Relaxed point defects in YAl15N16 (Pmm2)

Each is one defect in a periodic cell, named by the atoms that it adds and removes. Nearby atoms may have rearranged, and its site needn't be the most stable one. Unless it was free, the lattice is the bulk crystal's, which may come from another functional.

Be in place of one Al atom (Al59BeN64Y4, charge -1), loosely relaxed in r2SCAN:
128
Lattice="6.2528 -6.2724 0 -6.2528 -6.2724 0 0 0 -17.6971" pbc="T T T"
Y 0.001 -12.459 -17.679
Y 0.002 -6.357 -17.679
Y -3.129 -6.272 -17.676
Y 3.124 -6.271 -17.676
N -1.55 -9.408 -16.609
N 1.547 -9.407 -16.608
N -1.569 -3.135 -16.593
N 1.568 -3.136 -16.592
N -4.689 -6.269 -16.206
N -1.567 -6.275 -16.206
N 1.565 -6.275 -16.206
N 4.687 -6.269 -16.208
Al -1.558 -10.894 -15.353
Al 1.557 -10.893 -15.354
Al -1.559 -7.922 -15.353
Al 1.556 -7.922 -15.352
Al -1.568 -4.648 -15.335
Al 1.564 -4.648 -15.334
Al -1.567 -1.623 -15.335
Al 1.565 -1.624 -15.335
N 0 -10.921 -14.248
N -3.126 -7.897 -14.246
N -0.002 -7.896 -14.247
N 3.124 -7.895 -14.247
N -3.129 -4.648 -14.246
N -0.002 -4.648 -14.248
N 3.127 -4.649 -14.248
N -0.001 -1.624 -14.248
Al 0 -12.541 -13.235
Al -3.128 -6.272 -13.236
Al -0.002 -6.276 -13.235
Al 3.126 -6.272 -13.234
Al -0.001 -9.409 -13.144
Al 3.124 -9.407 -13.142
Al -0.002 -3.136 -13.14
Al 3.127 -3.137 -13.142
N -1.564 -9.408 -12.064
N 1.561 -9.408 -12.064
N -4.691 -6.272 -12.126
N -1.566 -6.272 -12.126
N 1.561 -6.272 -12.127
N 4.69 -6.272 -12.127
N -1.565 -3.135 -12.064
N 1.562 -3.136 -12.064
Al -4.692 -7.829 -11.027
Al -1.564 -7.83 -11.027
Al 1.561 -7.829 -11.027
Al 4.688 -7.828 -11.027
Al -4.691 -4.714 -11.028
Al -1.564 -4.715 -11.028
Al 1.562 -4.716 -11.028
Al 4.688 -4.715 -11.028
N -0.002 -10.983 -9.942
N -3.128 -7.833 -9.942
N -0.002 -7.834 -9.941
N 3.125 -7.834 -9.942
N -3.128 -4.71 -9.942
N -0.002 -4.71 -9.941
N 3.125 -4.71 -9.942
N -0.002 -1.561 -9.941
Al -0.002 -9.408 -8.869
Al 3.125 -9.408 -8.87
Al -3.128 -6.272 -8.866
Al -0.001 -6.272 -8.866
Al 3.125 -6.272 -8.866
Al 6.251 -6.271 -8.865
Al -0.001 -3.136 -8.87
Al 3.124 -3.136 -8.87
N -1.566 -9.408 -7.782
N 1.563 -9.408 -7.782
N -4.691 -6.271 -7.792
N -1.564 -6.272 -7.792
N 1.562 -6.272 -7.792
N 4.688 -6.272 -7.792
N -1.564 -3.136 -7.782
N 1.561 -3.135 -7.782
Al -4.691 -7.829 -6.707
Al -1.566 -7.831 -6.707
Al 1.563 -7.831 -6.707
Al 4.688 -7.83 -6.708
Al -4.689 -4.713 -6.706
Al -1.564 -4.714 -6.707
Al 1.562 -4.714 -6.708
Al 4.687 -4.713 -6.706
N -0.001 -10.994 -5.634
N -3.13 -7.823 -5.631
N -0.001 -7.822 -5.635
N 3.128 -7.822 -5.631
N -3.125 -4.721 -5.631
N -0.001 -4.72 -5.631
N 3.122 -4.722 -5.631
N -0.001 -1.551 -5.632
Al -0.001 -9.408 -4.584
Al -3.124 -3.135 -4.58
Al -0.002 -3.135 -4.581
Al 3.121 -3.136 -4.58
Al -3.128 -6.272 -4.51
Al -0.002 -6.274 -4.515
Al 3.125 -6.272 -4.509
Al 6.251 -6.27 -4.514
N -1.569 -9.408 -3.553
N 1.567 -9.408 -3.552
N -1.559 -3.135 -3.532
N 1.556 -3.136 -3.532
N -4.693 -6.27 -3.415
N -1.563 -6.274 -3.415
N 1.559 -6.273 -3.415
N 4.69 -6.27 -3.414
Al -1.546 -10.893 -2.383
Al 1.543 -10.893 -2.382
Al -1.546 -7.923 -2.382
Al 1.544 -7.923 -2.382
Al -1.564 -4.643 -2.385
Al 1.561 -4.643 -2.383
Al -1.564 -1.629 -2.384
Al 1.559 -1.629 -2.384
N -0.002 -10.774 -1.324
N -3.126 -7.987 -1.328
N -0.001 -8.043 -1.323
N 3.123 -7.988 -1.326
N -3.13 -4.556 -1.328
N -0.002 -4.575 -1.303
N 3.127 -4.555 -1.327
N -0.002 -1.696 -1.302
Be -0.002 -9.407 -0.179
Al -3.082 -9.407 -0.077
Al 3.079 -9.409 -0.076
Al 0 -3.136 -0.073

Be in place of one Al atom (Al59BeN64Y4, charge +1), loosely relaxed in r2SCAN:
128
Lattice="6.2528 -6.2724 0 -6.2528 -6.2724 0 0 0 -17.6971" pbc="T T T"
Y -3.124 -6.278 -17.663
Y 3.121 -6.278 -17.663
Be 0 -9.414 -17.456
N -1.509 -9.414 -16.57
N 1.509 -9.414 -16.57
N -1.591 -3.141 -16.589
N 1.59 -3.141 -16.589
N -4.758 -6.256 -16.281
N -1.495 -6.299 -16.28
N 1.493 -6.299 -16.28
N 4.757 -6.256 -16.281
Al -1.545 -4.669 -15.355
Al 1.544 -4.669 -15.355
Al -1.545 -1.613 -15.355
Al 1.544 -1.614 -15.355
Al -1.548 -10.923 -15.313
Al 1.548 -10.923 -15.313
Al -1.549 -7.905 -15.313
Al 1.548 -7.905 -15.313
N -3.135 -7.882 -14.278
N 3.134 -7.882 -14.278
N -3.119 -4.675 -14.278
N -0.001 -4.665 -14.262
N 3.118 -4.675 -14.278
N -0.001 -1.618 -14.262
N 0 -10.937 -14.23
N -0.001 -7.891 -14.231
Al -3.126 -6.278 -13.216
Al -0.001 -6.272 -13.207
Al 3.126 -6.278 -13.216
Al -3.118 -3.142 -13.16
Al 3.118 -3.142 -13.16
Al 0 -0.011 -13.207
Al 0 -9.414 -13.126
Al 0 -3.141 -13.15
N -1.575 -9.414 -12.079
N 1.574 -9.414 -12.079
N -4.687 -6.279 -12.122
N -1.566 -6.276 -12.121
N 1.565 -6.276 -12.121
N 4.686 -6.279 -12.122
N -1.564 -3.142 -12.082
N 1.563 -3.142 -12.082
Al -4.688 -7.84 -11.024
Al -1.568 -7.839 -11.023
Al 1.567 -7.839 -11.023
Al 4.687 -7.84 -11.024
Al -4.686 -4.716 -11.024
Al -1.566 -4.715 -11.024
Al 1.565 -4.715 -11.024
Al 4.685 -4.716 -11.024
N 0 -10.981 -9.942
N -3.128 -7.843 -9.936
N 0 -7.846 -9.941
N 3.127 -7.843 -9.936
N -3.126 -4.711 -9.936
N 0 -4.713 -9.942
N 3.125 -4.711 -9.936
N 0 -1.57 -9.942
Al 0 -9.414 -8.86
Al -3.127 -6.277 -8.87
Al 0 -6.28 -8.873
Al 3.126 -6.277 -8.87
Al -3.123 -3.141 -8.862
Al 0 -3.141 -8.869
Al 3.122 -3.141 -8.862
Al 0 -0.002 -8.873
N -1.569 -9.413 -7.762
N 1.569 -9.413 -7.762
N -4.691 -6.278 -7.79
N -1.563 -6.278 -7.79
N 1.562 -6.278 -7.79
N 4.69 -6.278 -7.79
N -1.559 -3.141 -7.765
N 1.558 -3.141 -7.765
Al -1.572 -7.828 -6.71
Al 1.572 -7.828 -6.71
Al -4.682 -4.727 -6.711
Al -1.552 -4.726 -6.712
Al 1.552 -4.726 -6.712
Al 4.681 -4.727 -6.71
Al -1.552 -1.556 -6.711
Al 1.552 -1.556 -6.711
N 0 -11.015 -5.631
N -3.146 -7.813 -5.613
N 0 -7.812 -5.631
N 3.146 -7.813 -5.613
N -3.107 -4.742 -5.614
N 0 -4.73 -5.6
N 3.107 -4.742 -5.614
N 0 -1.552 -5.599
Al 0 -9.413 -4.647
Al -3.075 -3.141 -4.617
Al 0 -3.141 -4.565
Al 3.075 -3.141 -4.617
Al 0 -12.542 -4.506
Al -3.127 -6.277 -4.496
Al 0 -6.285 -4.507
Al 3.126 -6.277 -4.496
N -1.593 -9.414 -3.631
N 1.593 -9.414 -3.631
N -1.549 -3.141 -3.484
N 1.549 -3.141 -3.484
N -1.544 -6.31 -3.348
N 1.543 -6.31 -3.349
N -4.71 -6.245 -3.348
N 4.709 -6.245 -3.347
Al -1.633 -10.829 -2.454
Al 1.632 -10.829 -2.454
Al -1.632 -7.998 -2.455
Al 1.632 -7.998 -2.455
Al -1.552 -4.653 -2.341
Al 1.552 -4.653 -2.341
Al -1.552 -1.629 -2.341
Al 1.551 -1.629 -2.341
N 0 -10.201 -1.395
N 0 -8.626 -1.396
N -3.098 -8.005 -1.307
N 3.098 -8.005 -1.307
N -3.155 -4.55 -1.307
N 3.154 -4.55 -1.306
N 0 -4.643 -1.226
N 0 -1.64 -1.225
Y 0 -12.234 -0.078
Y 0 -6.592 -0.079
Al -3.075 -9.413 -0.038
Al 3.074 -9.413 -0.038
Al 0 -3.142 -0.022

Be in place of one Al atom (Al59BeN64Y4, atomic moments summing to 0.8 μB), loosely relaxed in r2SCAN:
128
Lattice="6.2528 -6.2724 0 -6.2528 -6.2724 0 0 0 -17.6971" pbc="T T T"
Y -3.128 -6.268 -17.672
Y 3.122 -6.269 -17.671
N -1.525 -9.407 -16.608
N 1.518 -9.406 -16.608
N -1.583 -3.134 -16.592
N 1.577 -3.133 -16.593
N -4.716 -6.263 -16.231
N -1.541 -6.277 -16.231
N 1.535 -6.277 -16.231
N 4.711 -6.263 -16.231
Al -1.556 -10.898 -15.336
Al 1.55 -10.898 -15.337
Al -1.555 -7.914 -15.337
Al 1.55 -7.914 -15.337
Al -1.56 -4.648 -15.341
Al 1.555 -4.648 -15.341
Al -1.56 -1.62 -15.341
Al 1.555 -1.62 -15.341
N -3.129 -7.887 -14.263
N 3.125 -7.888 -14.263
N -3.128 -4.653 -14.263
N -0.002 -4.65 -14.255
N 3.123 -4.652 -14.262
N -0.003 -1.617 -14.255
N -0.003 -10.922 -14.244
N -0.002 -7.89 -14.244
Al -3.128 -6.27 -13.229
Al -0.002 -6.271 -13.225
Al 3.124 -6.27 -13.23
Al 6.25 -6.269 -13.225
Al -0.003 -9.406 -13.136
Al 3.126 -9.406 -13.15
Al -0.003 -3.134 -13.145
Al 3.122 -3.133 -13.149
N -1.57 -9.406 -12.073
N 1.565 -9.406 -12.073
N -4.691 -6.27 -12.129
N -1.566 -6.269 -12.128
N 1.562 -6.269 -12.128
N 4.686 -6.27 -12.129
N -1.566 -3.133 -12.074
N 1.561 -3.133 -12.074
Al -4.691 -7.828 -11.029
Al -1.567 -7.829 -11.028
Al 1.562 -7.829 -11.028
Al 4.686 -7.828 -11.029
Al -4.691 -4.711 -11.028
Al -1.567 -4.711 -11.029
Al 1.561 -4.711 -11.029
Al 4.685 -4.711 -11.028
N -0.003 -10.978 -9.945
N -3.13 -7.833 -9.944
N -0.003 -7.833 -9.945
N 3.124 -7.833 -9.943
N -3.129 -4.707 -9.944
N -0.003 -4.707 -9.946
N 3.123 -4.707 -9.944
N -0.003 -1.56 -9.946
Al -0.003 -9.406 -8.87
Al 3.125 -9.406 -8.872
Al -3.129 -6.27 -8.872
Al -0.003 -6.271 -8.873
Al 3.124 -6.27 -8.872
Al 6.25 -6.269 -8.873
Al -0.003 -3.133 -8.874
Al 3.122 -3.133 -8.872
N -1.568 -9.406 -7.779
N 1.563 -9.405 -7.779
N -4.692 -6.269 -7.796
N -1.566 -6.27 -7.796
N 1.56 -6.27 -7.796
N 4.687 -6.269 -7.796
N -1.564 -3.133 -7.781
N 1.559 -3.133 -7.781
Al -4.697 -7.825 -6.715
Al -1.57 -7.826 -6.714
Al 1.565 -7.825 -6.713
Al 4.692 -7.825 -6.715
Al -4.688 -4.713 -6.714
Al -1.562 -4.714 -6.716
Al 1.557 -4.714 -6.716
Al 4.683 -4.714 -6.714
N -0.002 -10.997 -5.638
N -3.139 -7.813 -5.629
N -0.003 -7.812 -5.638
N 3.133 -7.814 -5.629
N -3.12 -4.724 -5.629
N -0.003 -4.717 -5.627
N 3.115 -4.723 -5.629
N -0.002 -1.548 -5.625
Al -0.003 -9.404 -4.617
Al -3.105 -3.132 -4.601
Al -0.002 -3.133 -4.581
Al 3.099 -3.132 -4.601
Al -0.003 -12.538 -4.52
Al -3.13 -6.268 -4.512
Al -0.003 -6.27 -4.521
Al 3.124 -6.268 -4.512
N -1.58 -9.405 -3.588
N 1.574 -9.405 -3.589
N -1.556 -3.132 -3.515
N 1.55 -3.133 -3.515
N -4.702 -6.258 -3.395
N -1.558 -6.279 -3.396
N 1.552 -6.279 -3.396
N 4.695 -6.258 -3.394
Al -1.591 -10.866 -2.424
Al 1.585 -10.866 -2.424
Al -1.592 -7.942 -2.425
Al 1.585 -7.943 -2.425
Al -1.561 -4.641 -2.372
Al 1.554 -4.642 -2.372
Al -1.561 -1.624 -2.371
Al 1.555 -1.625 -2.372
N -0.003 -10.609 -1.366
N -0.003 -8.197 -1.371
N -3.117 -7.989 -1.322
N 3.111 -7.989 -1.323
N -0.003 -4.6 -1.269
N -3.141 -4.549 -1.323
N 3.135 -4.55 -1.324
N -0.003 -1.667 -1.269
Al -3.082 -9.407 -0.067
Al 3.076 -9.405 -0.067
Al -0.003 -3.134 -0.051
Y -0.002 -12.373 -0.004
Be -0.003 -9.408 -0.009
Y -0.004 -6.44 -0.004
